Relaxed surfaces of LaBa3Y8O16 (Pmn21)

Miller indices refer to the conventional cell with roughly a = 3.4 Å, b = 20.6 Å, c = 12.1 Å. A slab's termination, or an adsorbate's site, needn't be the most stable one. Unless it was free, the lattice is the bulk crystal's, which may come from another functional.

A (010) slab with La2 beyond the crystal's formula (18 Ba, 8 La, 96 O and 48 Y atoms), relaxed in r2SCAN:
170
Lattice="6.869 0 0 0 12.1121 0 0 0 46.7522" pbc="T T F"
Ba 0 4.39 7.762
Ba 1.715 10.253 7.828
Ba 5.156 10.252 7.828
O 0.001 8.404 8.648
O 3.435 8.432 8.658
O 3.435 11.78 9.322
O 0 11.742 9.362
O 1.584 5.185 9.694
O 5.286 5.185 9.694
Y 1.704 1.211 9.782
Y 5.166 1.211 9.782
Y 1.72 7.467 9.778
Y 5.15 7.467 9.778
O 0 2.439 10.588
O 3.435 2.374 10.563
Y 3.436 4.626 10.911
O 1.727 9.33 11.077
O 5.143 9.33 11.078
Y 0.001 4.738 11.274
O 3.435 6.869 11.306
O 0.001 6.976 11.405
Y 0 10.698 11.372
Y 3.435 10.713 11.356
O 1.71 0.167 11.808
O 5.16 0.167 11.808
O 1.764 3.927 12.573
O 5.107 3.927 12.573
La 0.001 1.879 12.983
La 3.435 1.917 12.983
La 1.722 7.906 13.106
La 5.148 7.906 13.106
O 0 9.909 13.505
O 3.435 9.934 13.495
O 0.001 6.27 14.285
O 3.435 6.317 14.319
Y 1.727 4.732 14.697
Y 5.143 4.732 14.697
O 1.724 0.923 14.756
O 5.145 0.923 14.756
Y 1.717 10.767 14.795
Y 5.152 10.767 14.795
O 0 3.349 15.203
O 3.435 3.354 15.228
O 1.715 8.618 15.674
O 5.154 8.618 15.674
Y 0 1.34 16.316
Y 3.435 1.334 16.32
O 0 11.22 16.293
O 3.434 11.212 16.295
Y 0 7.34 16.374
Y 3.435 7.347 16.38
O 1.715 5.794 16.729
O 5.154 5.794 16.729
O 1.715 1.949 17.715
O 5.154 1.949 17.715
Ba 0 4.234 18.139
Ba 3.435 4.232 18.138
Ba 1.716 10.295 18.209
Ba 5.153 10.295 18.209
O 0 7.977 18.56
O 3.435 7.982 18.57
O 3.435 11.895 19.549
O 0 11.895 19.551
Y 1.717 1.317 19.947
Y 5.152 1.317 19.947
O 1.717 5.159 20.02
O 5.152 5.159 20.02
Y 1.717 7.402 20.01
Y 5.152 7.402 20.01
O 0 2.639 20.558
O 3.435 2.639 20.556
O 1.717 9.49 20.949
O 5.152 9.49 20.949
Y 0 4.712 21.533
Y 3.435 4.712 21.533
O 0 6.958 21.507
O 3.435 6.958 21.507
Y 0 10.804 21.586
Y 3.435 10.804 21.585
O 1.718 0.231 21.965
O 5.151 0.231 21.965
O 1.717 4.128 22.956
O 5.152 4.128 22.957
Ba 0 1.82 23.34
Ba 3.434 1.819 23.34
Ba 1.717 7.876 23.412
Ba 5.152 7.875 23.412
O 0 10.184 23.796
O 3.434 10.184 23.795
O 0 6.287 24.787
O 3.435 6.287 24.788
O 1.717 0.902 25.245
O 5.152 0.902 25.245
Y 1.717 4.748 25.166
Y 5.152 4.748 25.167
Y 1.717 10.768 25.219
Y 5.152 10.768 25.219
O 0.001 3.434 25.803
O 3.434 3.434 25.803
O 1.717 8.695 26.194
O 5.152 8.695 26.196
Y 0 1.346 26.742
Y 3.434 1.346 26.742
O 0 11.215 26.732
O 3.434 11.215 26.732
Y 0 7.373 26.805
Y 3.434 7.373 26.805
O 1.717 5.839 27.201
O 5.152 5.839 27.203
O 1.717 1.921 28.192
O 5.152 1.926 28.183
Ba 0.001 4.239 28.543
Ba 3.433 4.239 28.543
Ba 1.717 10.29 28.613
Ba 5.152 10.288 28.614
O 0.002 8.005 29.037
O 3.432 8.005 29.037
O 0.002 11.85 30.023
O 3.432 11.85 30.023
Y 1.717 1.284 30.378
Y 5.151 1.291 30.372
Y 1.717 7.396 30.436
Y 5.152 7.39 30.432
O 1.717 5.164 30.459
O 5.152 5.156 30.457
O 0.002 2.562 31.078
O 3.432 2.562 31.078
O 1.717 9.405 31.549
O 5.151 9.41 31.524
Y 0.001 4.711 31.957
Y 3.434 4.711 31.957
O 3.442 6.979 31.997
O 6.862 6.979 31.997
Y 3.443 10.788 32.056
Y 6.859 10.788 32.055
O 5.151 0.261 32.434
O 1.717 0.214 32.468
O 1.717 3.853 33.248
O 5.152 3.878 33.257
La 3.438 1.85 33.646
La 6.865 1.85 33.646
La 1.716 7.935 33.769
La 5.151 7.973 33.769
O 3.479 9.983 34.179
O 6.822 9.983 34.179
O 0.007 6.223 34.944
O 3.426 6.223 34.944
O 1.716 0.92 35.347
O 5.151 0.813 35.446
Y 1.717 4.642 35.38
Y 5.151 4.657 35.396
Y 1.716 10.794 35.478
O 3.443 3.274 35.675
O 6.859 3.274 35.675
Y 5.151 10.682 35.841
O 5.151 8.43 36.189
O 1.717 8.495 36.164
Y 3.437 1.411 36.974
Y 6.866 1.411 36.974
Y 0.014 7.267 36.971
Y 3.42 7.267 36.971
O 0.133 11.241 37.058
O 3.3 11.241 37.058
O 1.717 5.686 37.39
O 5.152 5.724 37.43
O 1.717 2.348 38.104
O 5.151 2.375 38.094
Ba 0.002 4.197 38.924
Ba 3.43 4.196 38.924
Ba 1.717 10.446 38.99

A (010) slab (12 Ba, 4 La, 64 O and 32 Y atoms), relaxed in r2SCAN:
112
Lattice="6.869 0 0 0 12.1121 0 0 0 36.502" pbc="T T F"
Ba 6.827 1.038 7.787
Ba 1.935 7.944 8.019
O 0.027 10.699 8.399
O 3.307 9.989 8.569
O 0.117 6.261 9.379
O 3.346 6.264 9.365
O 5.243 0.823 9.736
Y 5.168 4.905 9.732
Y 5.083 10.588 9.667
O 1.621 0.951 9.755
Y 1.702 10.797 9.818
Y 1.711 4.743 9.859
O 6.808 3.53 10.472
O 3.502 3.584 10.482
O 1.701 8.685 10.765
Y 3.472 1.4 10.962
O 5.166 8.752 10.968
Y 6.859 1.349 11.278
Y 0.001 7.407 11.314
Y 3.447 7.413 11.325
O 3.433 11.286 11.306
O 0.041 11.227 11.431
O 5.151 5.867 11.721
O 1.724 5.814 11.814
O 5.127 1.908 12.746
O 1.714 1.98 12.751
Ba 3.45 4.189 13.064
Ba 6.854 4.254 13.074
Ba 1.74 10.328 13.134
Ba 5.151 10.373 13.08
O 0.012 7.965 13.608
O 3.427 7.974 13.6
O 0.013 11.888 14.608
O 3.422 11.883 14.623
Y 1.72 1.315 14.889
Y 5.146 1.297 14.899
Y 1.72 7.385 14.944
Y 5.153 7.414 14.942
O 5.153 5.165 15.05
O 1.716 5.144 15.058
O 3.44 2.547 15.703
O 6.861 2.546 15.701
O 1.718 9.394 16.071
O 5.153 9.396 16.08
Y 3.436 4.721 16.508
Y 6.868 4.719 16.514
Y 0.003 10.773 16.547
O 0.001 6.988 16.568
O 3.436 6.99 16.563
Y 3.434 10.772 16.554
O 1.716 0.218 17.08
O 5.153 0.214 17.071
O 1.718 3.848 17.848
O 5.15 3.854 17.852
La -0.001 1.863 18.204
La 3.433 1.865 18.207
La 1.719 7.922 18.295
La 5.152 7.919 18.298
O 0.002 9.91 18.65
O 3.434 9.904 18.654
O 3.436 6.274 19.422
O 6.868 6.27 19.431
O 1.716 0.933 19.939
O 5.151 0.932 19.934
Y 1.718 4.716 19.948
Y 5.149 4.717 19.955
Y 1.716 10.777 19.994
Y 5.153 10.775 19.988
O 3.433 3.338 20.431
O 6.868 3.34 20.422
O 1.712 8.603 20.799
O 5.159 8.602 20.801
O 3.436 11.201 21.444
O 6.867 11.221 21.452
Y 3.432 1.329 21.558
Y 6.867 1.358 21.56
Y 0.006 7.353 21.603
Y 3.432 7.371 21.613
O 1.73 5.827 21.879
O 5.139 5.832 21.894
O 1.724 1.918 22.902
O 5.139 1.909 22.894
Ba 0.001 4.317 23.422
Ba 3.412 4.272 23.368
Ba 1.702 10.245 23.438
Ba 5.167 10.31 23.428
O 0.025 7.964 23.756
O 3.438 8.036 23.751
O 3.427 11.87 24.688
O 0 11.923 24.781
O 5.111 5.171 25.071
Y 1.704 1.357 25.177
Y 5.151 1.351 25.188
O 1.719 5.23 25.196
Y 5.162 7.405 25.224
O 6.854 2.696 25.534
Y 1.68 7.456 25.54
O 3.451 2.629 25.737
O 1.65 9.64 26.02
O 5.212 9.586 26.03
Y 3.441 10.799 26.643
Y 3.45 4.741 26.684
O 3.531 7.007 26.747
Y 0.069 4.532 26.835
O 6.777 6.879 26.766
Y 6.853 10.961 26.77
O 1.806 0.208 27.137
O 5.035 0.205 27.123
O 1.845 3.933 27.933
O 5.125 4.643 28.103
Ba 3.217 1.888 28.483
Ba 5.194 7.094 28.715

A (010) slab with Ba2La4Y16O32 beyond the crystal's formula (14 Ba, 8 La, 96 O and 48 Y atoms), relaxed in r2SCAN:
166
Lattice="6.869 0 0 0 12.1121 0 0 0 46.6487" pbc="T T F"
Ba 5.149 10.152 7.85
O 3.558 8.301 8.598
O 6.74 8.301 8.598
O 3.533 11.892 9.354
O 6.765 11.892 9.354
Y 1.714 7.621 9.494
Y 1.715 1.092 9.744
Y 5.149 7.37 9.728
Y 5.149 1.254 9.846
O 5.149 5.164 9.818
O 1.715 5.382 9.809
O 0.062 2.41 10.562
O 3.367 2.41 10.562
Y 0.03 4.69 10.97
Y 3.399 4.69 10.97
O 1.715 9.306 11.024
O 5.149 9.35 10.992
Y 3.43 10.668 11.246
Y 6.868 10.668 11.246
O 3.481 6.966 11.47
O 6.817 6.967 11.47
O 1.715 0.152 11.756
O 5.149 0.214 11.831
O 5.149 3.808 12.613
O 1.715 3.879 12.609
La 0.003 1.903 12.945
La 3.426 1.903 12.945
La 1.715 7.819 12.949
La 5.149 7.867 13.023
O 3.435 9.902 13.417
O 6.864 9.902 13.417
O 3.434 6.311 14.285
O 6.865 6.311 14.285
O 1.715 0.931 14.685
O 5.15 0.945 14.706
Y 1.715 4.725 14.685
Y 5.15 4.717 14.67
Y 1.715 10.741 14.714
Y 5.15 10.772 14.711
O 0.001 3.373 15.236
O 3.429 3.373 15.237
O 1.715 8.646 15.648
O 5.15 8.648 15.64
O 3.433 11.217 16.214
O 6.866 11.217 16.214
Y 3.432 1.333 16.278
Y 6.868 1.333 16.277
Y 3.432 7.365 16.326
Y 6.868 7.365 16.326
O 1.715 5.816 16.712
O 5.15 5.811 16.705
O 1.716 1.929 17.67
O 5.15 1.929 17.671
Ba 3.434 4.242 18.088
Ba 6.866 4.242 18.088
Ba 1.716 10.303 18.142
Ba 5.151 10.302 18.139
O 3.434 8.001 18.524
O 6.867 8.001 18.524
O 3.434 11.893 19.495
O 6.868 11.893 19.496
Y 1.716 1.318 19.9
Y 5.151 1.317 19.9
O 1.717 5.162 19.974
O 5.151 5.163 19.974
Y 1.716 7.408 19.954
Y 5.151 7.409 19.955
O 3.434 2.638 20.51
O 6.868 2.638 20.51
O 1.717 9.49 20.903
O 5.151 9.49 20.904
Y 0 4.716 21.483
Y 3.434 4.716 21.484
O 0 6.961 21.457
O 3.433 6.961 21.457
Y -0.001 10.801 21.531
Y 3.434 10.801 21.531
O 1.717 0.231 21.915
O 5.151 0.23 21.915
O 1.717 4.129 22.906
O 5.151 4.129 22.906
Ba 0 1.818 23.29
Ba 3.435 1.818 23.29
Ba 1.717 7.874 23.359
Ba 5.152 7.874 23.359
O 0 10.185 23.743
O 3.435 10.185 23.743
O 0 6.287 24.734
O 3.435 6.286 24.733
Y 1.718 4.745 25.118
Y 5.152 4.745 25.118
O 1.718 0.905 25.192
O 5.153 0.905 25.192
Y 1.718 10.772 25.165
Y 5.152 10.772 25.165
O 0.001 3.434 25.746
O 3.435 3.434 25.745
O 1.718 8.694 26.138
O 5.152 8.694 26.138
Y 0.001 1.352 26.694
Y 3.435 1.353 26.693
Y 0.001 7.374 26.748
Y 3.435 7.373 26.749
O 0.001 11.218 26.675
O 3.435 11.219 26.675
O 1.718 5.837 27.153
O 5.152 5.837 27.153
O 1.719 1.945 28.125
O 5.152 1.945 28.125
Ba 0.001 4.247 28.507
Ba 3.436 4.246 28.51
Ba 1.72 10.298 28.561
Ba 5.153 10.298 28.561
O 0.002 7.985 28.979
O 3.436 7.985 28.978
O 0.002 11.872 29.937
O 3.436 11.867 29.944
Y 1.718 1.309 30.323
Y 5.154 1.309 30.323
O 1.72 5.161 30.435
O 5.153 5.161 30.435
Y 1.719 7.389 30.371
Y 5.154 7.389 30.371
O 0.002 2.59 31
O 3.436 2.592 31.008
O 1.716 9.429 31.412
O 5.157 9.429 31.412
Y 0.002 4.684 31.935
Y 3.436 4.716 31.937
O 3.437 7.001 31.943
O 0.002 6.987 31.964
Y 0.002 10.781 31.964
Y 3.437 10.773 31.978
O 1.721 0.255 32.363
O 5.152 0.255 32.363
O 1.722 3.846 33.232
O 5.151 3.846 33.232
La 3.437 1.811 33.626
La 0.002 1.763 33.7
La 1.714 7.959 33.704
La 5.16 7.959 33.703
O 0.002 9.935 34.04
O 3.437 9.864 34.035
O 3.437 6.27 34.817
O 0.003 6.208 34.893
O 1.769 0.911 35.179
O 5.105 0.91 35.179
Y 1.719 4.612 35.403
Y 5.156 4.612 35.403
O 0.003 3.25 35.624
O 3.437 3.294 35.657
Y 1.688 10.746 35.678
Y 5.187 10.746 35.679
O 1.655 8.466 36.087
O 5.219 8.466 36.087
Y 3.437 7.31 36.803
O 3.437 11.22 36.83
O 0.003 11.438 36.84
Y 3.437 1.314 36.92
Y 0.003 7.148 36.904
Y 0.003 1.565 37.154
O 1.821 5.836 37.294
O 5.053 5.836 37.295
O 1.846 2.245 38.051
O 5.028 2.245 38.051
Ba 3.437 4.096 38.799

A (010) slab with Ba10Y16O32 beyond the crystal's formula (22 Ba, 4 La, 96 O and 48 Y atoms), relaxed in r2SCAN:
170
Lattice="6.869 0 0 0 12.1121 0 0 0 46.8754" pbc="T T F"
Ba 0 4.316 7.88
Ba 1.711 10.256 7.91
Ba 5.158 10.256 7.91
O 0 8.328 8.519
O 3.435 8.392 8.543
O 0 11.774 9.325
O 3.435 11.813 9.279
Y 1.714 1.255 9.74
Y 5.155 1.255 9.74
O 1.603 5.205 9.67
O 5.266 5.205 9.67
Y 1.721 7.478 9.755
Y 5.148 7.478 9.755
O 0 2.605 10.253
O 3.435 2.47 10.39
Y 3.435 4.659 10.925
O 1.728 9.468 10.875
O 5.142 9.468 10.875
O 3.435 6.896 11.212
Y 0 4.756 11.267
O 0 6.981 11.307
Y 0 10.748 11.361
Y 3.435 10.772 11.354
O 1.702 0.247 11.704
O 5.167 0.247 11.704
O 1.742 4.135 12.639
O 5.128 4.135 12.639
Ba 0 1.83 13.068
Ba 3.435 1.879 13.056
Ba 1.732 7.845 13.132
Ba 5.137 7.845 13.132
O 0 10.189 13.585
O 3.435 10.203 13.572
O 0 6.278 14.521
O 3.435 6.289 14.553
Y 1.724 4.745 14.855
Y 5.145 4.746 14.855
O 1.712 0.908 14.996
O 5.157 0.908 14.996
Y 1.717 10.767 14.963
Y 5.152 10.767 14.963
O 0 3.436 15.517
O 3.435 3.438 15.531
O 1.718 8.701 15.962
O 5.151 8.701 15.962
Y 0 1.351 16.476
Y 3.435 1.35 16.469
Y 0 7.363 16.525
Y 3.435 7.365 16.535
O 0 11.226 16.495
O 3.435 11.225 16.492
O 1.714 5.828 16.939
O 5.155 5.828 16.939
O 1.719 1.938 17.944
O 5.15 1.938 17.944
Ba 0 4.246 18.252
Ba 3.435 4.243 18.255
Ba 1.717 10.278 18.333
Ba 5.152 10.278 18.333
O 0 7.98 18.769
O 3.435 7.982 18.776
O 0 11.865 19.758
O 3.434 11.865 19.758
Y 1.717 1.29 20.118
Y 5.152 1.29 20.118
Y 1.717 7.372 20.146
Y 5.152 7.372 20.146
O 1.717 5.129 20.213
O 5.152 5.129 20.213
O 0 2.535 20.88
O 3.435 2.536 20.879
O 1.717 9.393 21.227
O 5.152 9.393 21.227
Y 0 4.706 21.704
Y 3.435 4.706 21.704
O 0 6.968 21.722
O 3.435 6.968 21.723
Y 0 10.771 21.739
Y 3.435 10.771 21.739
O 1.717 0.198 22.224
O 5.152 0.198 22.224
O 1.717 3.862 23.04
O 5.152 3.862 23.04
La 0 1.868 23.395
La 3.434 1.868 23.396
La 1.717 7.924 23.48
La 5.152 7.924 23.48
O 0 9.918 23.835
O 3.435 9.918 23.835
O 0 6.254 24.651
O 3.435 6.254 24.651
Y 1.717 4.715 25.136
Y 5.152 4.715 25.136
O 1.717 0.912 25.153
O 5.152 0.912 25.153
Y 1.717 10.762 25.172
Y 5.152 10.762 25.171
O 0.001 3.337 25.648
O 3.434 3.337 25.648
O 1.717 8.591 25.996
O 5.152 8.592 25.996
Y 0 1.316 26.729
Y 3.434 1.316 26.729
O 0 11.186 26.663
O 3.434 11.185 26.663
Y 0 7.346 26.757
Y 3.435 7.346 26.757
O 1.717 5.809 27.118
O 5.152 5.809 27.117
O 1.717 1.924 28.107
O 5.152 1.926 28.099
Ba 0 4.222 28.542
Ba 3.434 4.222 28.542
Ba 1.717 10.302 28.623
Ba 5.152 10.299 28.621
O 3.436 7.994 28.931
O 6.867 7.994 28.931
O 0.003 11.884 29.937
O 3.431 11.884 29.937
Y 5.152 1.309 30.34
Y 1.717 1.307 30.351
O 1.717 5.17 30.38
O 5.152 5.169 30.384
Y 1.717 7.407 30.4
Y 5.152 7.406 30.407
O 3.435 2.645 30.913
O 6.868 2.645 30.913
O 5.152 9.494 31.344
O 1.717 9.492 31.359
Y 0 4.711 31.912
Y 3.434 4.711 31.912
O 0.005 6.964 31.879
O 3.43 6.964 31.879
Y 3.441 10.802 32.021
Y 6.862 10.802 32.021
O 5.152 0.233 32.322
O 1.717 0.222 32.355
O 1.717 4.133 33.29
O 5.152 4.147 33.303
Ba 3.449 1.789 33.743
Ba 6.854 1.789 33.743
Ba 1.717 7.886 33.807
Ba 5.152 7.935 33.819
O 3.459 10.191 34.237
O 6.845 10.191 34.237
O 0.015 6.303 35.171
O 3.419 6.303 35.171
Y 1.717 4.691 35.515
Y 5.152 4.716 35.521
O 1.717 0.925 35.568
Y 1.717 10.812 35.609
O 5.152 0.84 35.663
O 3.444 3.412 36
O 6.859 3.412 36
Y 5.152 10.715 35.95
O 5.152 8.526 36.486
O 1.717 8.661 36.622
Y 3.438 1.422 37.121
Y 6.865 1.422 37.121
Y 0.003 7.311 37.135
Y 3.431 7.311 37.135
O 0.114 11.261 37.205
O 3.32 11.261 37.205
O 1.717 5.718 37.55
O 5.152 5.757 37.597
O 5.152 2.336 38.332
O 1.717 2.272 38.356
Ba 0.006 4.2 38.965
Ba 3.428 4.2 38.965
Ba 1.717 10.372 38.995

A (010) slab with Ba6Y8O16 beyond the crystal's formula (12 Ba, 2 La, 48 O and 24 Y atoms), relaxed in r2SCAN:
86
Lattice="3.4345 0 0 0 12.1121 0 0 0 46.8754" pbc="T T F"
Ba 0 4.184 7.705
Ba 1.717 10.258 7.905
O 0 8.363 8.545
O 0 11.799 9.29
Y 1.717 1.279 9.707
O 1.717 5.162 9.66
Y 1.717 7.463 9.736
O 0 2.567 10.309
O 1.717 9.46 10.873
Y 0 4.704 11.172
O 0 6.923 11.256
Y 0 10.765 11.342
O 1.717 0.25 11.708
O 1.717 4.141 12.657
Ba 0 1.828 13.057
Ba 1.717 7.852 13.123
O 0 10.198 13.575
O 0 6.285 14.538
Y 1.717 4.747 14.872
O 1.717 0.91 14.998
Y 1.717 10.769 14.957
O 0 3.441 15.537
O 1.717 8.705 15.96
Y 0 1.353 16.475
Y 0 7.371 16.528
O 0 11.227 16.492
O 1.717 5.833 16.944
O 1.717 1.94 17.947
Ba 0 4.248 18.261
Ba 1.717 10.284 18.331
O 0 7.986 18.771
O 0 11.869 19.758
Y 1.717 1.294 20.121
Y 1.717 7.377 20.145
O 1.717 5.134 20.215
O 0 2.541 20.88
O 1.717 9.397 21.225
Y 0 4.712 21.709
O 0 6.974 21.722
Y 0 10.775 21.739
O 1.717 0.201 22.225
O 1.717 3.864 23.042
La 0 1.874 23.397
La 1.717 7.93 23.478
O 0 9.92 23.833
O 0 6.257 24.65
Y 1.717 4.719 25.137
O 1.717 0.918 25.154
Y 1.717 10.768 25.167
O 0 3.341 25.65
O 1.717 8.597 25.996
Y 0 1.321 26.73
O 0 11.19 26.66
Y 0 7.35 26.755
O 1.717 5.813 27.118
O 1.717 1.93 28.104
Ba 0 4.228 28.544
Ba 1.717 10.304 28.615
O 0 7.997 28.929
O 0 11.889 29.931
Y 1.717 1.315 30.347
O 1.717 5.171 30.383
Y 1.717 7.409 30.4
O 0 2.649 30.915
O 1.717 9.497 31.339
Y 0 4.713 31.918
O 0 6.966 31.878
Y 0 10.803 32.004
O 1.717 0.229 32.337
O 1.717 4.142 33.301
Ba 0 1.796 33.752
Ba 1.717 7.884 33.819
O 0 10.197 34.218
O 0 6.306 35.167
Y 1.717 4.709 35.533
O 1.717 0.867 35.619
Y 1.717 10.76 35.703
O 0 3.404 36.002
O 1.717 8.623 36.567
Y 0 1.407 37.139
Y 0 7.335 37.168
O 0 11.218 37.216
O 1.717 5.743 37.585
O 1.717 2.307 38.33
Ba 0 4.202 38.971
Ba 1.717 10.24 39.171

A (010) slab with Ba10Y16O32 beyond the crystal's formula (22 Ba, 4 La, 96 O and 48 Y atoms), relaxed in r2SCAN:
170
Lattice="6.869 0 0 0 12.1121 0 0 0 46.8754" pbc="T T F"
Ba 3.434 5.066 7.649
Ba 6.867 5.111 7.631
Ba 5.16 10.408 8.009
O 3.483 7.478 8.382
O 6.817 7.505 8.384
O 3.553 11.942 9.302
O 6.754 11.94 9.304
O 1.713 5.2 9.639
Y 1.717 1.21 9.654
O 5.153 5.103 9.663
Y 1.717 7.546 9.709
Y 5.153 1.399 9.804
Y 5.149 7.399 9.821
O 0.07 2.542 10.449
O 3.366 2.549 10.437
O 5.152 9.549 10.551
O 1.718 9.452 10.87
Y 0.018 4.682 11.178
Y 3.416 4.683 11.185
O 3.444 6.923 11.336
O 6.858 6.923 11.335
Y 0.009 10.803 11.281
Y 3.427 10.803 11.279
O 1.719 0.207 11.64
O 5.152 0.26 11.753
O 5.15 4.121 12.673
O 1.718 4.172 12.687
Ba 0.016 1.824 13.064
Ba 3.419 1.823 13.063
Ba 1.717 7.836 13.11
Ba 5.152 7.834 13.168
O 3.446 10.208 13.531
O 6.858 10.207 13.531
O 3.448 6.275 14.565
O 6.856 6.275 14.565
Y 1.717 4.749 14.885
Y 5.152 4.728 14.88
Y 1.718 10.75 14.932
Y 5.152 10.776 14.927
O 1.718 0.888 14.996
O 5.151 0.909 15.007
O 0.006 3.434 15.558
O 3.428 3.434 15.558
O 5.152 8.7 15.945
O 1.717 8.7 15.957
Y 0.001 1.338 16.474
Y 3.434 1.338 16.474
Y 3.436 7.366 16.535
Y 6.868 7.366 16.536
O 0.001 11.21 16.475
O 3.434 11.21 16.475
O 1.717 5.836 16.965
O 5.152 5.829 16.968
O 1.717 1.918 17.95
O 5.152 1.92 17.95
Ba 0 4.236 18.261
Ba 3.434 4.236 18.261
Ba 1.717 10.28 18.318
Ba 5.152 10.28 18.314
O 3.435 7.991 18.778
O 6.868 7.991 18.778
O 0 11.856 19.757
O 3.435 11.856 19.757
Y 1.717 1.281 20.121
Y 5.152 1.281 20.121
Y 1.717 7.369 20.143
Y 5.152 7.369 20.143
O 1.717 5.125 20.218
O 5.152 5.124 20.219
O 0 2.528 20.882
O 3.434 2.528 20.882
O 1.717 9.383 21.233
O 5.152 9.382 21.234
Y 0 4.701 21.708
Y 3.435 4.701 21.708
O 0 6.963 21.723
O 3.434 6.963 21.723
Y 0 10.76 21.736
Y 3.435 10.76 21.736
O 1.717 0.188 22.227
O 5.152 0.188 22.227
O 1.717 3.854 23.041
O 5.152 3.854 23.041
La 0 1.861 23.397
La 3.434 1.861 23.397
La 1.717 7.917 23.478
La 5.152 7.917 23.478
O 0 9.91 23.834
O 3.434 9.91 23.834
O 0 6.244 24.649
O 3.434 6.244 24.648
Y 1.717 4.704 25.139
Y 5.151 4.704 25.139
O 1.717 0.907 25.152
O 5.152 0.907 25.153
Y 1.717 10.757 25.168
Y 5.152 10.757 25.168
O 0 3.327 25.642
O 3.434 3.326 25.641
O 1.717 8.584 25.993
O 5.152 8.584 25.993
Y 0 1.313 26.732
Y 3.435 1.313 26.732
O 0 11.181 26.657
O 3.435 11.18 26.656
Y 0 7.337 26.754
Y 3.434 7.337 26.754
O 1.718 5.8 27.118
O 5.151 5.8 27.118
O 1.718 1.935 28.098
O 5.151 1.935 28.098
Ba 0 4.224 28.558
Ba 3.434 4.224 28.562
Ba 1.717 10.292 28.614
Ba 5.152 10.292 28.614
O 0 7.974 28.925
O 3.434 7.976 28.925
O 0 11.892 29.911
O 3.435 11.885 29.907
Y 1.718 1.31 30.34
Y 5.151 1.31 30.34
O 1.716 5.154 30.401
O 5.153 5.154 30.4
Y 1.716 7.394 30.402
Y 5.152 7.394 30.401
O 0 2.643 30.918
O 3.434 2.644 30.931
O 1.711 9.49 31.317
O 5.158 9.49 31.317
Y 0 4.694 31.943
Y 3.434 4.72 31.948
O -0.001 6.944 31.879
O 3.435 6.965 31.868
Y 0 10.805 31.99
Y 3.435 10.784 31.996
O 1.731 0.219 32.31
O 5.139 0.219 32.311
O 1.728 4.151 33.344
O 5.14 4.152 33.344
Ba 3.434 1.778 33.707
Ba 0.001 1.78 33.766
Ba 1.702 7.88 33.812
Ba 5.167 7.879 33.812
O 0 10.228 34.188
O 3.436 10.177 34.202
O 3.434 6.316 35.122
O 6.868 6.263 35.235
O 1.728 0.867 35.54
O 5.143 0.867 35.539
Y 1.708 4.747 35.595
Y 5.159 4.747 35.596
Y 1.699 10.738 35.697
Y 5.171 10.739 35.69
O 6.868 3.396 36.005
O 3.434 3.493 36.325
O 1.648 8.598 36.427
O 5.22 8.605 36.438
Y 3.437 1.343 37.054
Y 3.433 7.455 37.071
Y 0 1.49 37.166
Y 0 7.266 37.221
O 3.433 11.159 37.213
O 0.004 11.256 37.236
O 1.833 5.884 37.572
O 5.033 5.886 37.573
O 1.77 1.449 38.491
O 5.103 1.422 38.493
Ba 3.426 4.352 38.866
Ba 5.152 11.122 39.226
Ba 1.719 11.167 39.244
